Relaxed point defects in CuIn2Ga2Te2Sb2P (I-4m2)

Each is one defect in a periodic cell, named by the atoms that it adds and removes. Nearby atoms may have rearranged, and its site needn't be the most stable one. Unless it was free, the lattice is the bulk crystal's, which may come from another functional.

One Cu vacancy (Cu8Ga18In18P9Sb18Te18), relaxed in r2SCAN+rVV10:
89
Lattice="12.8768 0 0 0 12.8768 0 -19.3152 -19.3152 15.3784" pbc="T T T"
Cu 4.283 4.283 -0.001
Cu 8.594 4.283 -0.001
Cu 4.283 8.593 -0.001
Cu 8.594 8.593 -0.001
Cu 4.236 0 0.062
Cu 8.64 0 0.062
Te 2.026 0 1.334
Te 10.851 0 1.334
Te 6.438 0 1.38
Te 2.131 4.282 1.385
Te 6.438 4.29 1.387
Te 10.746 4.282 1.385
Te 2.131 8.594 1.385
Te 6.438 8.586 1.387
Te 10.746 8.594 1.385
In -2.153 -2.092 3.151
In 2.153 -2.092 3.151
In 6.438 -2.139 3.186
In -2.153 2.092 3.151
In 2.153 2.092 3.151
In 6.438 2.139 3.186
In -2.141 6.438 3.169
In 2.141 6.438 3.169
In 6.438 6.438 3.185
Sb -4.284 -2.147 4.926
Sb 0 -2.147 4.912
Sb 4.284 -2.147 4.926
Sb -4.284 2.147 4.926
Sb 0 2.147 4.912
Sb 4.284 2.147 4.926
Sb -4.286 6.438 4.928
Sb 0 6.438 4.929
Sb 4.286 6.438 4.928
Ga 0 -4.285 6.442
Ga -4.293 0 6.448
Ga 0 0 6.435
Ga 4.293 0 6.448
Ga 0 4.285 6.442
Ga -4.292 -4.291 6.45
Ga 4.292 -4.291 6.45
Ga -4.292 4.291 6.45
Ga 4.292 4.291 6.45
P -6.438 -8.584 7.69
P -2.146 -8.584 7.688
P 2.146 -8.584 7.688
P -6.438 -4.293 7.69
P -2.146 -4.293 7.688
P 2.146 -4.293 7.688
P -6.438 0 7.687
P -2.146 0 7.686
P 2.146 0 7.686
Ga -10.73 -10.73 8.926
Ga -6.438 -10.733 8.927
Ga -2.147 -10.73 8.926
Ga -10.723 -6.438 8.933
Ga -6.438 -6.438 8.942
Ga -2.154 -6.438 8.933
Ga -10.73 -2.147 8.926
Ga -6.438 -2.144 8.927
Ga -2.147 -2.147 8.926
Sb -12.877 -10.724 10.448
Sb -8.585 -10.721 10.449
Sb -4.292 -10.721 10.449
Sb -12.877 -6.438 10.446
Sb -12.877 -2.153 10.448
Sb -8.585 -2.155 10.449
Sb -4.292 -2.155 10.449
Sb -8.586 -6.438 10.464
Sb -4.291 -6.438 10.464
In -12.877 -12.877 12.19
In -8.577 -12.877 12.187
In -4.3 -12.877 12.187
In -12.877 -8.58 12.206
In -8.531 -8.591 12.225
In -4.346 -8.591 12.225
In -12.877 -4.297 12.206
In -8.531 -4.285 12.225
In -4.346 -4.285 12.225
Te -6.438 -17.291 14.043
Te -15.032 -17.184 13.991
Te -10.721 -17.184 13.991
Te -15.026 -12.877 13.988
Te -10.728 -12.877 13.988
Te -6.438 -12.877 13.994
Te -15.032 -8.57 13.991
Te -10.721 -8.57 13.991
Te -6.438 -8.463 14.043
Cu -6.438 -15.079 15.313
Cu -6.438 -10.674 15.313
